Relaxed surfaces of Pd2B (Pnnm)

Miller indices refer to the conventional cell with roughly a = 4.7 Å, b = 5.1 Å, c = 3.1 Å. A slab's termination, or an adsorbate's site, needn't be the most stable one. Unless it was free, the lattice is the bulk crystal's, which may come from another functional.

A (110) slab with H added as an adsorbate (12 B, 1 H and 24 Pd atoms), relaxed in RPBE with the first 20 atoms held:
37
Lattice="6.3579 0 0 0 7.0729 0 0 0 24.155" pbc="T T F"
Pd 0 6.611 5.989
Pd 3.179 6.611 5.989
Pd 1.589 1.876 7.011
Pd 4.768 1.876 7.011
B 0 3.251 7.272
B 3.179 3.251 7.272
B 1.589 6.782 7.305
B 4.768 6.782 7.305
Pd 1.589 4.611 7.559
Pd 4.768 4.611 7.559
Pd 0 7.016 8.747
Pd 3.179 7.016 8.747
Pd 0 2.824 9.413
Pd 3.179 2.824 9.413
Pd 1.589 5.173 10.485
Pd 4.768 5.173 10.485
B 1.589 3.035 10.827
B 4.768 3.035 10.827
B 0 6.571 10.827
B 3.179 6.571 10.827
Pd 1.594 0.897 11.148
Pd 4.764 0.897 11.148
Pd 0 3.24 12.252
Pd 3.179 3.213 12.269
Pd 3.179 6.049 12.893
Pd 0 6.118 12.885
Pd 1.609 1.375 14.101
Pd 4.749 1.375 14.101
B 0 2.674 14.35
B 1.615 6.288 14.326
B 4.743 6.288 14.326
B 3.179 2.778 14.399
Pd 1.55 4.103 14.747
Pd 4.808 4.103 14.747
Pd 0 6.409 15.651
Pd 3.179 6.4 15.673
H 0 4.701 15.96

A (110) slab with S added as an adsorbate (12 B, 24 Pd and 1 S atoms), relaxed in RPBE with the first 20 atoms held:
37
Lattice="6.3579 0 0 0 7.0729 0 0 0 24.155" pbc="T T F"
Pd 0 6.611 5.989
Pd 3.179 6.611 5.989
Pd 1.589 1.876 7.011
Pd 4.768 1.876 7.011
B 0 3.251 7.272
B 3.179 3.251 7.272
B 1.589 6.782 7.305
B 4.768 6.782 7.305
Pd 1.589 4.611 7.559
Pd 4.768 4.611 7.559
Pd 0 7.016 8.747
Pd 3.179 7.016 8.747
Pd 0 2.824 9.413
Pd 3.179 2.824 9.413
Pd 1.589 5.173 10.485
Pd 4.768 5.173 10.485
B 1.589 3.035 10.827
B 4.768 3.035 10.827
B 0 6.571 10.827
B 3.179 6.571 10.827
Pd 1.585 0.893 11.153
Pd 4.771 0.893 11.159
Pd 3.177 3.239 12.22
Pd 6.356 3.186 12.241
Pd 6.353 6.128 12.904
Pd 3.172 6.184 12.908
Pd 1.621 1.532 14.094
Pd 4.718 1.534 14.1
B 3.168 2.961 14.327
B 1.582 6.421 14.314
B 4.76 6.422 14.308
Pd 1.54 4.27 14.582
Pd 4.801 4.272 14.578
B 6.35 2.76 15.029
Pd 3.172 6.546 15.65
Pd 6.346 6.826 15.631
S 6.341 1.912 16.65

A (110) slab with S added as an adsorbate (12 B, 24 Pd and 1 S atoms), relaxed in RPBE with the first 20 atoms held:
37
Lattice="6.3579 0 0 0 7.0729 0 0 0 24.155" pbc="T T F"
Pd 0 6.611 5.989
Pd 3.179 6.611 5.989
Pd 1.589 1.876 7.011
Pd 4.768 1.876 7.011
B 0 3.251 7.272
B 3.179 3.251 7.272
B 1.589 6.782 7.305
B 4.768 6.782 7.305
Pd 1.589 4.611 7.559
Pd 4.768 4.611 7.559
Pd 0 7.016 8.747
Pd 3.179 7.016 8.747
Pd 0 2.824 9.413
Pd 3.179 2.824 9.413
Pd 1.589 5.173 10.485
Pd 4.768 5.173 10.485
B 1.589 3.035 10.827
B 4.768 3.035 10.827
B 0 6.571 10.827
B 3.179 6.571 10.827
Pd 1.594 0.892 11.147
Pd 4.764 0.892 11.147
Pd 3.179 3.218 12.222
Pd 0 3.179 12.25
Pd 0 6.123 12.896
Pd 3.179 6.087 12.897
Pd 1.507 1.369 14.179
Pd 4.851 1.369 14.179
B 3.179 2.645 14.267
B 1.61 6.3 14.334
B 4.748 6.3 14.334
Pd 1.696 4.125 14.581
Pd 4.661 4.125 14.581
B 0 2.752 14.947
Pd 0 6.152 15.685
Pd 3.179 6.514 15.661
S 0 3.76 16.505

A (110) slab (12 B and 24 Pd atoms), relaxed in RPBE with the first 20 atoms held:
36
Lattice="6.3579 0 0 0 7.0729 0 0 0 24.155" pbc="T T F"
Pd 0 6.611 5.989
Pd 3.179 6.611 5.989
Pd 1.589 1.876 7.011
Pd 4.768 1.876 7.011
B 0 3.251 7.272
B 3.179 3.251 7.272
B 1.589 6.782 7.305
B 4.768 6.782 7.305
Pd 1.589 4.611 7.559
Pd 4.768 4.611 7.559
Pd 0 7.016 8.747
Pd 3.179 7.016 8.747
Pd 0 2.824 9.413
Pd 3.179 2.824 9.413
Pd 1.589 5.173 10.485
Pd 4.768 5.173 10.485
B 1.589 3.035 10.827
B 4.768 3.035 10.827
B 0 6.571 10.827
B 3.179 6.571 10.827
Pd 1.589 0.897 11.16
Pd 4.768 0.897 11.16
Pd 3.179 3.244 12.238
Pd 0 3.253 12.238
Pd 0 6.122 12.905
Pd 3.179 6.117 12.905
Pd 1.587 1.446 14.089
Pd 4.771 1.446 14.089
B 1.589 6.353 14.34
B 4.768 6.353 14.34
B 0 2.812 14.369
B 3.179 2.806 14.369
Pd 1.591 4.183 14.631
Pd 4.767 4.183 14.631
Pd 0 6.5 15.663
Pd 3.179 6.523 15.659
